Relaxed structures: amorphous Nb0.7Mg0.3O2.05 on GaN

The learned potential PET-MAD made the insulator by melting and quenching. DFT then relaxed each cell, the stacks only partly.

A periodic stack with two interfaces, and hydrogen caps where the channel is cut (Ga120H18Mg11N120Nb26O85), relaxed in r2SCAN:
380
Lattice="9.5674 5.5237 0 -9.5674 5.5237 0 0 0 49.4117" pbc="T T T"
Ga -1.605 2.762 0.007
Ga 1.582 2.799 0.018
Ga 4.827 2.819 0.061
Ga 0.015 5.535 0.079
Ga 3.196 5.522 0.127
N -3.223 1.865 0.612
N -7.946 4.613 0.57
N -4.801 4.627 0.6
N -1.636 4.625 0.599
N -3.149 7.391 0.648
N -1.557 10.113 0.585
N -0.007 1.86 0.682
N 3.207 1.904 0.655
N 1.599 4.613 0.696
N 4.828 4.649 0.67
N 0.012 7.38 0.66
N 3.163 7.383 0.674
Ga -0.001 1.843 2.603
Ga 3.189 1.851 2.596
Ga -7.968 4.601 2.56
Ga -4.785 4.607 2.57
Ga -1.607 4.605 2.573
Ga 1.594 4.6 2.624
Ga 4.795 4.609 2.613
Ga -3.177 7.366 2.589
Ga 0.002 7.373 2.597
Ga 3.182 7.374 2.602
Ga 6.371 7.368 2.577
Ga -1.587 10.12 2.562
N 0 0 3.237
N -4.784 2.762 3.237
N -1.595 2.762 3.237
N 1.595 2.762 3.237
N 4.784 2.762 3.237
N -6.378 5.524 3.237
N -3.189 5.524 3.237
N 0 5.524 3.237
N 3.189 5.524 3.237
N 6.378 5.524 3.237
N -1.595 8.286 3.237
N 1.595 8.286 3.237
Ga 0 0 5.194
Ga -4.784 2.762 5.194
Ga -1.595 2.762 5.194
Ga 1.595 2.762 5.194
Ga 4.784 2.762 5.194
Ga -6.378 5.524 5.194
Ga -3.189 5.524 5.194
Ga 0 5.524 5.194
Ga 3.189 5.524 5.194
Ga 6.378 5.524 5.194
Ga -1.595 8.286 5.194
Ga 1.595 8.286 5.194
N -3.189 1.841 5.835
N 0 1.841 5.835
N 3.189 1.841 5.835
N -7.973 4.603 5.835
N -4.784 4.603 5.835
N -1.595 4.603 5.835
N 1.595 4.603 5.835
N 4.784 4.603 5.835
N 7.973 4.603 5.835
N -3.189 7.365 5.835
N 0 7.365 5.835
N 3.189 7.365 5.835
Ga -3.189 1.841 7.792
Ga 0 1.841 7.792
Ga 3.189 1.841 7.792
Ga -7.973 4.603 7.792
Ga -4.784 4.603 7.792
Ga -1.595 4.603 7.792
Ga 1.595 4.603 7.792
Ga 4.784 4.603 7.792
Ga 7.973 4.603 7.792
Ga -3.189 7.365 7.792
Ga 0 7.365 7.792
Ga 3.189 7.365 7.792
N 0 0 8.432
N -4.784 2.762 8.432
N -1.595 2.762 8.432
N 1.595 2.762 8.432
N 4.784 2.762 8.432
N -6.378 5.524 8.432
N -3.189 5.524 8.432
N 0 5.524 8.432
N 3.189 5.524 8.432
N 6.378 5.524 8.432
N -1.595 8.286 8.432
N 1.595 8.286 8.432
Ga 0 0 10.389
Ga -4.784 2.762 10.389
Ga -1.595 2.762 10.389
Ga 1.595 2.762 10.389
Ga 4.784 2.762 10.389
Ga -6.378 5.524 10.389
Ga -3.189 5.524 10.389
Ga 0 5.524 10.389
Ga 3.189 5.524 10.389
Ga 6.378 5.524 10.389
Ga -1.595 8.286 10.389
Ga 1.595 8.286 10.389
N -3.189 1.841 11.029
N 0 1.841 11.029
N 3.189 1.841 11.029
N -7.973 4.603 11.029
N -4.784 4.603 11.029
N -1.595 4.603 11.029
N 1.595 4.603 11.029
N 4.784 4.603 11.029
N 7.973 4.603 11.029
N -3.189 7.365 11.029
N 0 7.365 11.029
N 3.189 7.365 11.029
H -3.189 1.841 12.049
H 0 1.841 12.049
H 3.189 1.841 12.049
H -7.973 4.603 12.049
H -1.595 4.603 12.049
H 4.784 4.603 12.049
H -3.189 7.365 12.049
H 0 7.365 12.049
H 3.189 7.365 12.049
H -3.189 1.841 16.009
H 0 1.841 16.009
H 3.189 1.841 16.009
H -7.973 4.603 16.009
H -1.595 4.603 16.009
H 4.784 4.603 16.009
H -3.189 7.365 16.009
H 0 7.365 16.009
H 3.189 7.365 16.009
N -3.189 1.841 17.029
N 0 1.841 17.029
N 3.189 1.841 17.029
N -7.973 4.603 17.029
N -4.784 4.603 17.029
N -1.595 4.603 17.029
N 1.595 4.603 17.029
N 4.784 4.603 17.029
N 7.973 4.603 17.029
N -3.189 7.365 17.029
N 0 7.365 17.029
N 3.189 7.365 17.029
Ga 0 0 17.669
Ga -4.784 2.762 17.669
Ga -1.595 2.762 17.669
Ga 1.595 2.762 17.669
Ga 4.784 2.762 17.669
Ga -6.378 5.524 17.669
Ga -3.189 5.524 17.669
Ga 0 5.524 17.669
Ga 3.189 5.524 17.669
Ga 6.378 5.524 17.669
Ga -1.595 8.286 17.669
Ga 1.595 8.286 17.669
N 0 0 19.626
N -4.784 2.762 19.626
N -1.595 2.762 19.626
N 1.595 2.762 19.626
N 4.784 2.762 19.626
N -6.378 5.524 19.626
N -3.189 5.524 19.626
N 0 5.524 19.626
N 3.189 5.524 19.626
N 6.378 5.524 19.626
N -1.595 8.286 19.626
N 1.595 8.286 19.626
Ga -3.189 1.841 20.266
Ga 0 1.841 20.266
Ga 3.189 1.841 20.266
Ga -7.973 4.603 20.266
Ga -4.784 4.603 20.266
Ga -1.595 4.603 20.266
Ga 1.595 4.603 20.266
Ga 4.784 4.603 20.266
Ga 7.973 4.603 20.266
Ga -3.189 7.365 20.266
Ga 0 7.365 20.266
Ga 3.189 7.365 20.266
N -3.189 1.841 22.223
N 0 1.841 22.223
N 3.189 1.841 22.223
N -7.973 4.603 22.223
N -4.784 4.603 22.223
N -1.595 4.603 22.223
N 1.595 4.603 22.223
N 4.784 4.603 22.223
N 7.973 4.603 22.223
N -3.189 7.365 22.223
N 0 7.365 22.223
N 3.189 7.365 22.223
Ga 0 0 22.863
Ga -4.784 2.762 22.863
Ga -1.595 2.762 22.863
Ga 1.595 2.762 22.863
Ga 4.784 2.762 22.863
Ga -6.378 5.524 22.863
Ga -3.189 5.524 22.863
Ga 0 5.524 22.863
Ga 3.189 5.524 22.863
Ga 6.378 5.524 22.863
Ga -1.595 8.286 22.863
Ga 1.595 8.286 22.863
N 0 0 24.82
N -4.784 2.762 24.82
N -1.595 2.762 24.82
N 1.595 2.762 24.82
N 4.784 2.762 24.82
N -6.378 5.524 24.82
N -3.189 5.524 24.82
N 0 5.524 24.82
N 3.189 5.524 24.82
N 6.378 5.524 24.82
N -1.595 8.286 24.82
N 1.595 8.286 24.82
Ga 1.59 10.122 25.443
Ga -3.184 1.841 25.465
Ga -0.002 1.842 25.477
Ga 3.186 1.843 25.487
Ga -4.777 4.604 25.462
Ga -1.596 4.606 25.473
Ga 1.593 4.604 25.47
Ga 4.778 4.599 25.456
Ga -3.187 7.365 25.465
Ga -0.003 7.359 25.464
Ga 3.186 7.356 25.478
Ga -1.592 10.123 25.484
N -0.008 1.827 27.426
N -4.769 4.587 27.416
N -1.609 4.611 27.412
N 1.588 4.592 27.408
N 4.767 4.576 27.389
N -0.004 7.335 27.398
N 6.379 7.345 27.411
N -3.185 7.365 27.401
N 1.582 10.094 27.371
N -6.387 7.343 27.475
N 3.185 7.326 27.455
N -1.588 10.112 27.471
Ga -9.543 5.512 28.036
Ga -6.383 5.471 28.014
Ga 6.356 5.507 28.018
Ga 1.578 8.255 28.022
Ga 4.79 8.265 28.017
Ga -1.612 2.775 28.089
Ga 1.574 2.766 28.081
Ga -3.19 5.535 28.063
Ga -0.008 5.498 28.064
Ga 3.184 5.469 28.085
Ga -1.584 8.25 28.084
Ga -4.77 8.271 28.052
O -6.576 5.083 29.803
O 6.044 5.362 29.832
O -1.578 2.891 29.878
O 1.367 2.921 29.912
O 3.187 5.095 29.93
O 0.072 5.506 29.923
O -9.275 5.584 29.929
O -3.183 5.701 29.913
O -1.492 8.02 29.909
O 4.77 8.184 29.86
O -4.564 8.281 29.898
O 1.352 8.326 29.869
Mg -0.206 1.872 30.758
Nb 1.605 10.109 30.916
Mg -1.833 4.5 30.979
Nb 4.921 4.653 31.088
Nb 1.591 4.445 31.183
Nb -3.376 7.224 31.166
Nb -0.061 7.357 31.158
Nb 4.837 8.152 31.658
O 1.308 6.196 31.933
O 6.079 3.527 32.021
O -1.654 6.536 31.952
O 0.339 8.93 32.044
O -3.228 3.503 32.146
O 3.13 3.724 32.105
O 4.813 6.29 32.11
O 0.187 3.586 32.169
O 3.225 9.064 32.164
O -4.643 6.572 32.258
O -7.488 5.781 32.357
O -0.818 1.182 32.476
Mg 3.254 1.894 32.906
Nb -0.698 2.437 33.756
Nb -6.594 4.684 33.901
O -1.458 4.24 34.222
O -4.896 3.903 34.439
O -2.42 1.965 34.709
O -6.439 6.371 34.655
O 1.624 9.474 34.777
O 0.64 2.016 34.885
Nb -3.102 3.941 35.104
O -2.912 5.728 35.86
Mg 0.03 9.554 35.908
O -0.696 7.781 36.239
Mg 1.85 1.231 36.304
O 8.157 5.312 36.428
O 5.247 5.891 36.575
Nb 6.772 6.668 36.573
O -3.129 3.172 36.773
Nb -1.544 6.395 36.97
O -8.613 5.173 37.286
O -6.239 7.348 37.512
O -0.284 5.073 37.55
O 0.39 2.115 37.804
O -2.067 1.225 38.401
Nb 9.072 5.705 38.37
O -2.317 6.967 38.515
Nb 0.402 3.713 38.703
O -1.317 9.562 39.11
Nb 3.515 2.477 39.153
O 2.234 3.928 39.17
O -4.231 8.443 39.571
Nb -2.361 8.336 40.004
O 0.282 0.479 40.098
O -0.508 3.537 40.214
O -6.729 6.777 40.295
O -1.26 6.988 40.924
Nb -8.203 6.009 41.66
O -2.653 9.012 41.732
Mg -0.854 2.976 42.067
O -2.495 1.917 42.421
O 0.974 2.082 42.532
O -6.468 5.372 42.485
O 4.018 6.825 42.52
O 0.945 6.859 42.612
O 0.45 10.3 42.587
Nb -0.947 6.559 42.725
O 4.258 2.73 42.799
O -1.196 4.747 42.908
O -2.784 6.842 43.27
Nb -3.704 8.678 43.385
Nb 5.706 6.99 43.489
O 2.333 4.671 43.61
Nb 2.504 6.441 43.632
Mg 2.517 2.788 43.684
O -4.386 3.554 43.72
O 5.878 5.061 43.678
Nb -6.035 4.497 44.037
O 2.371 8.596 44.221
Mg -2.95 5.022 44.3
Mg 0.351 9.611 44.439
O -0.628 7.785 44.55
O -7.674 5.345 45.146
O -4.766 5.649 45.068
O 4.003 6.71 45.074
O -2.853 1.781 45.18
O -3.725 8.192 45.285
O 0.003 2.041 45.522
O 3.023 2.18 45.532
O 8.302 4.911 45.467
O 1.472 6.436 45.504
O -1.325 5.378 45.561
Nb -0.327 6.816 46.242
Nb -1.637 1.011 46.327
Nb 1.537 1.249 46.412
Nb -4.841 6.965 46.536
Mg -2.715 9.289 46.58
Mg -0.247 3.792 46.687
Nb 3.101 7.07 46.712
O -1.391 8.025 47.445
O 1.482 7.957 47.503
O 0.224 0.295 47.563
O -1.573 2.611 47.592
O 1.372 2.853 47.615
O 6.766 5.531 47.561
O -3.686 5.908 47.571
O -6.396 6.139 47.579
O 4.298 8.226 47.578
O 5.116 2.983 47.651
O 0.015 5.485 47.673
O 3.277 5.559 47.693
Ga -1.548 8.25 49.347
Ga 0.026 0.042 49.394
Ga -6.368 5.596 49.393
Ga -3.226 5.575 49.352
Ga 6.41 5.551 49.394
Ga 1.581 8.275 49.351
Ga 4.735 8.304 49.387

A periodic stack with two interfaces, and hydrogen caps where the channel is cut (Ga120H18Mg11N120Nb26O85), relaxed in r2SCAN:
380
Lattice="9.5674 5.5237 0 -9.5674 5.5237 0 0 0 46.7516" pbc="T T T"
Ga -1.59 2.79 0.041
Ga -6.38 5.511 0.046
Ga 0.019 5.514 0.07
Ga 9.538 5.53 0.081
N -3.199 1.869 0.619
N 0.008 1.87 0.646
N -4.768 4.606 0.596
N 1.627 4.58 0.613
N 7.956 4.607 0.644
N 3.204 7.348 0.606
N -6.347 7.371 0.599
N 0.016 7.371 0.649
N -1.594 4.621 0.68
N 4.808 4.596 0.663
N -3.178 7.36 0.653
N 1.582 10.124 0.666
Ga -3.195 1.845 2.575
Ga 3.196 1.847 2.573
Ga 0.002 1.851 2.595
Ga -4.777 4.601 2.573
Ga -1.598 4.607 2.608
Ga 1.604 4.598 2.579
Ga 4.788 4.602 2.59
Ga 7.964 4.602 2.593
Ga -3.189 7.364 2.589
Ga 0.002 7.37 2.591
Ga 3.193 7.361 2.569
Ga 1.591 10.122 2.605
N 0 0 3.237
N -4.784 2.762 3.237
N -1.595 2.762 3.237
N 1.595 2.762 3.237
N 4.784 2.762 3.237
N -6.378 5.524 3.237
N -3.189 5.524 3.237
N 0 5.524 3.237
N 3.189 5.524 3.237
N 6.378 5.524 3.237
N -1.595 8.286 3.237
N 1.595 8.286 3.237
Ga 0 0 5.194
Ga -4.784 2.762 5.194
Ga -1.595 2.762 5.194
Ga 1.595 2.762 5.194
Ga 4.784 2.762 5.194
Ga -6.378 5.524 5.194
Ga -3.189 5.524 5.194
Ga 0 5.524 5.194
Ga 3.189 5.524 5.194
Ga 6.378 5.524 5.194
Ga -1.595 8.286 5.194
Ga 1.595 8.286 5.194
N -3.189 1.841 5.834
N 0 1.841 5.834
N 3.189 1.841 5.834
N -7.973 4.603 5.834
N -4.784 4.603 5.834
N -1.595 4.603 5.834
N 1.595 4.603 5.834
N 4.784 4.603 5.834
N 7.973 4.603 5.834
N -3.189 7.365 5.834
N 0 7.365 5.834
N 3.189 7.365 5.834
Ga -3.189 1.841 7.791
Ga 0 1.841 7.791
Ga 3.189 1.841 7.791
Ga -7.973 4.603 7.791
Ga -4.784 4.603 7.791
Ga -1.595 4.603 7.791
Ga 1.595 4.603 7.791
Ga 4.784 4.603 7.791
Ga 7.973 4.603 7.791
Ga -3.189 7.365 7.791
Ga 0 7.365 7.791
Ga 3.189 7.365 7.791
N 0 0 8.432
N -4.784 2.762 8.432
N -1.595 2.762 8.432
N 1.595 2.762 8.432
N 4.784 2.762 8.432
N -6.378 5.524 8.432
N -3.189 5.524 8.432
N 0 5.524 8.432
N 3.189 5.524 8.432
N 6.378 5.524 8.432
N -1.595 8.286 8.432
N 1.595 8.286 8.432
Ga 0 0 10.389
Ga -4.784 2.762 10.389
Ga -1.595 2.762 10.389
Ga 1.595 2.762 10.389
Ga 4.784 2.762 10.389
Ga -6.378 5.524 10.389
Ga -3.189 5.524 10.389
Ga 0 5.524 10.389
Ga 3.189 5.524 10.389
Ga 6.378 5.524 10.389
Ga -1.595 8.286 10.389
Ga 1.595 8.286 10.389
N -3.189 1.841 11.029
N 0 1.841 11.029
N 3.189 1.841 11.029
N -7.973 4.603 11.029
N -4.784 4.603 11.029
N -1.595 4.603 11.029
N 1.595 4.603 11.029
N 4.784 4.603 11.029
N 7.973 4.603 11.029
N -3.189 7.365 11.029
N 0 7.365 11.029
N 3.189 7.365 11.029
H -3.189 1.841 12.049
H 0 1.841 12.049
H 3.189 1.841 12.049
H -7.973 4.603 12.049
H -1.595 4.603 12.049
H 4.784 4.603 12.049
H -3.189 7.365 12.049
H 0 7.365 12.049
H 3.189 7.365 12.049
H -3.189 1.841 16.009
H 0 1.841 16.009
H 3.189 1.841 16.009
H -7.973 4.603 16.009
H -1.595 4.603 16.009
H 4.784 4.603 16.009
H -3.189 7.365 16.009
H 0 7.365 16.009
H 3.189 7.365 16.009
N -3.189 1.841 17.029
N 0 1.841 17.029
N 3.189 1.841 17.029
N -7.973 4.603 17.029
N -4.784 4.603 17.029
N -1.595 4.603 17.029
N 1.595 4.603 17.029
N 4.784 4.603 17.029
N 7.973 4.603 17.029
N -3.189 7.365 17.029
N 0 7.365 17.029
N 3.189 7.365 17.029
Ga 0 0 17.669
Ga -4.784 2.762 17.669
Ga -1.595 2.762 17.669
Ga 1.595 2.762 17.669
Ga 4.784 2.762 17.669
Ga -6.378 5.524 17.669
Ga -3.189 5.524 17.669
Ga 0 5.524 17.669
Ga 3.189 5.524 17.669
Ga 6.378 5.524 17.669
Ga -1.595 8.286 17.669
Ga 1.595 8.286 17.669
N 0 0 19.626
N -4.784 2.762 19.626
N -1.595 2.762 19.626
N 1.595 2.762 19.626
N 4.784 2.762 19.626
N -6.378 5.524 19.626
N -3.189 5.524 19.626
N 0 5.524 19.626
N 3.189 5.524 19.626
N 6.378 5.524 19.626
N -1.595 8.286 19.626
N 1.595 8.286 19.626
Ga -3.189 1.841 20.266
Ga 0 1.841 20.266
Ga 3.189 1.841 20.266
Ga -7.973 4.603 20.266
Ga -4.784 4.603 20.266
Ga -1.595 4.603 20.266
Ga 1.595 4.603 20.266
Ga 4.784 4.603 20.266
Ga 7.973 4.603 20.266
Ga -3.189 7.365 20.266
Ga 0 7.365 20.266
Ga 3.189 7.365 20.266
N -3.189 1.841 22.223
N 0 1.841 22.223
N 3.189 1.841 22.223
N -7.973 4.603 22.223
N -4.784 4.603 22.223
N -1.595 4.603 22.223
N 1.595 4.603 22.223
N 4.784 4.603 22.223
N 7.973 4.603 22.223
N -3.189 7.365 22.223
N 0 7.365 22.223
N 3.189 7.365 22.223
Ga 0 0 22.863
Ga -4.784 2.762 22.863
Ga -1.595 2.762 22.863
Ga 1.595 2.762 22.863
Ga 4.784 2.762 22.863
Ga -6.378 5.524 22.863
Ga -3.189 5.524 22.863
Ga 0 5.524 22.863
Ga 3.189 5.524 22.863
Ga 6.378 5.524 22.863
Ga -1.595 8.286 22.863
Ga 1.595 8.286 22.863
N 0 0 24.82
N -4.784 2.762 24.82
N -1.595 2.762 24.82
N 1.595 2.762 24.82
N 4.784 2.762 24.82
N -6.378 5.524 24.82
N -3.189 5.524 24.82
N 0 5.524 24.82
N 3.189 5.524 24.82
N 6.378 5.524 24.82
N -1.595 8.286 24.82
N 1.595 8.286 24.82
Ga 3.177 1.848 25.445
Ga 4.784 4.607 25.435
Ga 0.003 1.84 25.495
Ga -4.782 4.607 25.485
Ga -1.585 4.593 25.483
Ga 1.592 4.602 25.47
Ga -3.185 7.367 25.453
Ga 0.002 7.361 25.472
Ga 3.188 7.368 25.469
Ga 6.366 7.371 25.479
Ga -1.589 10.124 25.463
Ga 1.585 10.128 25.478
N 3.148 1.871 27.374
N 1.586 4.608 27.414
N 4.787 4.601 27.362
N -0.007 7.348 27.419
N -3.189 7.374 27.404
N 3.173 7.374 27.407
N 6.317 7.374 27.439
N -1.586 10.117 27.404
N 1.565 10.135 27.439
N -0.003 1.839 27.474
N -4.781 4.64 27.466
N -1.572 4.556 27.453
Ga 4.765 2.764 27.931
Ga 3.202 5.525 28.025
Ga 6.369 5.506 27.998
Ga -6.413 5.554 28.019
Ga -1.632 2.711 28.097
Ga 1.575 2.797 28.111
Ga -3.154 5.536 28.051
Ga 0.019 5.515 28.078
Ga 9.541 5.524 28.119
Ga -1.597 8.284 28.056
Ga 1.585 8.277 28.061
Ga 4.727 8.309 28.121
O 4.601 2.742 29.8
O 6.43 5.294 29.824
O 3.295 5.384 29.816
O -2.608 5.737 29.798
O -6.61 5.958 29.816
O -1.798 2.204 29.888
O -1.38 8.137 29.903
O 1.583 8.419 29.892
O 4.355 8.518 29.916
O 1.664 2.971 30
O 9.249 5.472 29.985
O 0.191 5.573 29.989
Nb 3.234 1.979 30.802
Mg 4.9 4.603 30.901
Nb -1.362 6.524 30.926
Nb 7.722 6.24 30.972
Mg 0.185 9.388 31.037
Nb 1.835 4.968 31.248
Nb 3.031 8.418 31.247
O 3.127 3.768 31.897
O 2.626 6.683 31.914
O 5.713 6.046 32.088
O -3.64 8.794 32.058
O 1.981 9.734 32.092
O -0.28 7.778 32.158
O -5.552 6.699 32.33
O -2.523 6.262 32.398
O -1.473 1.798 32.509
O -1.073 10.288 32.541
O 0.608 4.943 32.573
O -5.211 3.092 32.789
Nb -3.909 7.452 33.151
Nb 4.988 7.018 33.501
Nb -0.721 8.629 33.827
Mg -7.518 4.913 33.943
O 0.667 0.808 34.113
Nb -1.21 0.924 34.201
O 4.486 2.836 34.502
O -2.474 8.042 34.507
Mg 0.532 5.007 34.62
O 6.429 7.151 34.584
O 3.678 6.343 34.666
O -0.48 6.772 34.672
O 0.778 9.091 34.745
O 1.524 3.276 34.912
O -3.867 6.008 35.047
O 8.114 4.735 35.144
O -6.726 6.068 35.331
O -0.799 2.108 35.635
O -1.238 4.629 35.588
Nb -2.039 6.414 35.807
Nb 1.295 1.807 35.87
Nb -5.169 7.214 35.931
O 1.486 5.465 36.413
Nb 3.168 6.051 36.524
O -9.166 5.732 36.968
Nb -0.618 9.788 36.968
O -3.945 7.759 37.146
O 2.893 2.14 37.173
O -1.348 7.584 37.174
Nb -1.159 3.556 37.293
O 4.246 4.83 37.274
O -2.474 5.366 37.539
O 0.649 2.785 37.639
O 3.015 7.532 37.685
O 0.769 8.82 37.817
O -2.266 2.343 37.931
O 7.554 4.718 38.074
Mg 5.608 3.9 38.412
O -0.585 4.543 38.895
Nb 2.263 2.587 39.047
Nb -1.817 6.572 39.007
Nb 1.681 7.767 39.113
Mg 7.473 6.268 39.39
O 3.946 3.102 39.569
O -0.053 7.032 39.598
O -7.38 6.413 39.748
O -2.917 7.855 39.69
O 5.635 5.563 39.941
O 2.763 6.443 40.053
O 1.99 9.192 40.258
O 1.198 3.473 40.363
O -2.361 5.248 40.417
O -1.451 2.287 40.548
O 9.165 5.332 40.508
O -4.507 2.82 40.577
Nb -0.88 3.923 40.727
Nb 4.475 6.711 40.913
Nb -8.316 5.267 41.072
Mg -4.356 8.413 41.158
Mg -4.015 4.708 41.51
O 1.472 1.415 42.302
Mg 1.846 3.425 42.313
O -4.045 6.704 42.271
O 3.764 3.946 42.387
O -0.014 4.187 42.52
O -5.7 4.533 42.467
O 3.073 7.429 42.514
O -2.618 3.771 42.62
O 5.349 6.268 42.657
O -3.192 9.127 42.748
O 1.303 9.988 42.874
O -1.418 6.499 42.982
Nb -3.019 7.47 43.632
Nb 3.122 8.857 43.595
Nb -1.468 4.65 43.847
Nb 4.874 4.702 43.766
Mg -3.248 2.013 43.917
Nb -8.108 6.194 44.09
Mg 0.045 7.319 44.161
O -4.919 2.845 44.799
O 1.683 2.402 44.851
O 3.484 5.183 44.915
O -6.647 5.34 44.949
O -2.969 5.656 44.867
O 6.237 5.715 44.916
O -1.545 8.166 44.933
O 1.623 8.206 44.9
O -4.405 8.407 44.887
O -0.063 0.199 44.983
O -1.742 3.042 44.954
O -0.033 5.461 44.987
Ga 1.613 2.753 46.694
Ga -3.162 5.541 46.731
Ga 3.225 5.496 46.721
Ga 6.377 5.539 46.729
Ga -4.737 8.299 46.734
Ga -1.593 8.29 46.747
Ga 1.605 8.285 46.741
Ga 4.77 8.29 46.673
